Relaxed structures: CaAuZn2Ge

In CaAuZn2Ge, every Ca atom was replaced by Li, Mg, Y or Eu. Each began in the structure of CaAuZn2Ge, and the atoms and the lattice relaxed within its symmetry.

CaAuZn2Ge (I4mm), relaxed in PBEsol (our DFT code):
{"group": "I4mm", "cell": {"a": 4.129, "c": 11.081}, "sites": [["Au", "2a", 0, 0, 0.6178], ["Ca", "2a", 0, 0, 0.002], ["Ge", "2a", 0, 0, 0.3914], ["Zn", "4b", 0, 0.5, 0.261]]}

CaAuZn2Ge (I4mm), relaxed in WC (GPAW):
{"group": "I4mm", "cell": {"a": 4.13, "c": 11.165}, "sites": [["Au", "2a", 0, 0, 0.6174], ["Ca", "2a", 0, 0, 0.0028], ["Ge", "2a", 0, 0, 0.3912], ["Zn", "4b", 0, 0.5, 0.2609]]}

CaAuZn2Ge (I4mm), relaxed in TM (VASP):
{"group": "I4mm", "cell": {"a": 4.091, "c": 11.2}, "sites": [["Au", "2a", 0, 0, 0.617], ["Ca", "2a", 0, 0, 0.0008], ["Ge", "2a", 0, 0, 0.3927], ["Zn", "4b", 0, 0.5, 0.2614]]}

CaAuZn2Ge (I4mm), relaxed in OFR2 (VASP):
{"group": "I4mm", "cell": {"a": 4.129, "c": 11.086}, "sites": [["Au", "2a", 0, 0, 0.6178], ["Ca", "2a", 0, 0, 0.0025], ["Ge", "2a", 0, 0, 0.3909], ["Zn", "4b", 0, 0.5, 0.2611]]}

CaAuZn2Ge (I4mm), relaxed in HSE06 (our DFT code):
{"group": "I4mm", "cell": {"a": 4.173, "c": 11.327}, "sites": [["Au", "2a", 0, 0, 0.6167], ["Ca", "2a", 0, 0, 0.9988], ["Ge", "2a", 0, 0, 0.3931], ["Zn", "4b", 0, 0.5, 0.2623]]}

CaAuZn2Ge (I4mm), relaxed in vdW-DF-cx (SIESTA):
{"group": "I4mm", "cell": {"a": 4.087, "c": 11.265}, "sites": [["Au", "2a", 0, 0, 0.6168], ["Ca", "2a", 0, 0, 0.0046], ["Ge", "2a", 0, 0, 0.3917], ["Zn", "4b", 0, 0.5, 0.2601]]}

LiAuZn2Ge (I4mm), unstable to distortion according to a learned potential, relaxed in r2SCAN (our DFT code):
{"group": "I4mm", "cell": {"a": 3.81, "c": 11.999}, "sites": [["Au", "2a", 0, 0, 0.606], ["Ge", "2a", 0, 0, 0.3999], ["Li", "2a", 0, 0, 0.0104], ["Zn", "4b", 0, 0.5, 0.2585]]}

LiAuZn2Ge (I4mm), unstable to distortion according to a learned potential, relaxed in HSE06 (our DFT code):
{"group": "I4mm", "cell": {"a": 3.8, "c": 12.258}, "sites": [["Au", "2a", 0, 0, 0.6041], ["Ge", "2a", 0, 0, 0.4015], ["Li", "2a", 0, 0, 0.0143], ["Zn", "4b", 0, 0.5, 0.2567]]}

MgAuZn2Ge (I4mm), relaxed in r2SCAN (our DFT code):
{"group": "I4mm", "cell": {"a": 3.841, "c": 11.963}, "sites": [["Au", "2a", 0, 0, 0.6041], ["Ge", "2a", 0, 0, 0.3948], ["Mg", "2a", 0, 0, 0.022], ["Zn", "4b", 0, 0.5, 0.2562]]}

MgAuZn2Ge (I4mm), relaxed in HSE06 (our DFT code):
{"group": "I4mm", "cell": {"a": 3.859, "c": 12.082}, "sites": [["Au", "2a", 0, 0, 0.6046], ["Ge", "2a", 0, 0, 0.3972], ["Mg", "2a", 0, 0, 0.0165], ["Zn", "4b", 0, 0.5, 0.2575]]}

YAuZn2Ge (I4mm), relaxed in PBEsol (our DFT code):
{"group": "I4mm", "cell": {"a": 4.004, "c": 11.404}, "sites": [["Au", "2a", 0, 0, 0.619], ["Ge", "2a", 0, 0, 0.4005], ["Y", "2a", 0, 0, 0.9915], ["Zn", "4b", 0, 0.5, 0.2611]]}

YAuZn2Ge (I4mm), relaxed in WC (GPAW):
{"group": "I4mm", "cell": {"a": 4.013, "c": 11.416}, "sites": [["Au", "2a", 0, 0, 0.6188], ["Ge", "2a", 0, 0, 0.3997], ["Y", "2a", 0, 0, 0.9924], ["Zn", "4b", 0, 0.5, 0.2612]]}

YAuZn2Ge (I4mm), relaxed in HSE06 (our DFT code):
{"group": "I4mm", "cell": {"a": 4.055, "c": 11.535}, "sites": [["Au", "2a", 0, 0, 0.6177], ["Ge", "2a", 0, 0, 0.4002], ["Y", "2a", 0, 0, 0.9948], ["Zn", "4b", 0, 0.5, 0.2603]]}

YAuZn2Ge (I4mm), relaxed in vdW-DF-cx (SIESTA):
{"group": "I4mm", "cell": {"a": 4.005, "c": 11.476}, "sites": [["Au", "2a", 0, 0, 0.618], ["Ge", "2a", 0, 0, 0.3984], ["Y", "2a", 0, 0, 0.9967], ["Zn", "4b", 0, 0.5, 0.2601]]}

EuAuZn2Ge (I4mm), spin-polarized, relaxed in r2SCAN (our DFT code):
{"group": "I4mm", "cell": {"a": 4.231, "c": 11.073}, "sites": [["Au", "2a", 0, 0, 0.622], ["Eu", "2a", 0, 0, 0.0008], ["Ge", "2a", 0, 0, 0.3903], ["Zn", "4b", 0, 0.5, 0.2601]]}

EuAuZn2Ge (I4mm), spin-polarized, relaxed in HSE06 (our DFT code):
{"group": "I4mm", "cell": {"a": 4.291, "c": 11.171}, "sites": [["Au", "2a", 0, 0, 0.6209], ["Eu", "2a", 0, 0, 0.9998], ["Ge", "2a", 0, 0, 0.3906], ["Zn", "4b", 0, 0.5, 0.261]]}

YAuZn2Ge (I4mm), held on the lattice of CaAuZn2Ge, relaxed in PBEsol (our DFT code):
{"group": "I4mm", "cell": {"a": 4.129, "c": 11.081}, "sites": [["Au", "2a", 0, 0, 0.6218], ["Ge", "2a", 0, 0, 0.3985], ["Y", "2a", 0, 0, 0.9934], ["Zn", "4b", 0, 0.5, 0.2598]]}

YAuZn2Ge (I4mm), held on the lattice of CaAuZn2Ge, relaxed in r2SCAN (our DFT code):
{"group": "I4mm", "cell": {"a": 4.162, "c": 11.125}, "sites": [["Au", "2a", 0, 0, 0.6215], ["Ge", "2a", 0, 0, 0.3976], ["Y", "2a", 0, 0, 0.9964], ["Zn", "4b", 0, 0.5, 0.2589]]}

YAuZn2Ge (I4mm), held on the lattice of CaAuZn2Ge, relaxed in HSE06 (our DFT code):
{"group": "I4mm", "cell": {"a": 4.173, "c": 11.328}, "sites": [["Au", "2a", 0, 0, 0.6207], ["Ge", "2a", 0, 0, 0.4001], ["Y", "2a", 0, 0, 0.9935], ["Zn", "4b", 0, 0.5, 0.2595]]}
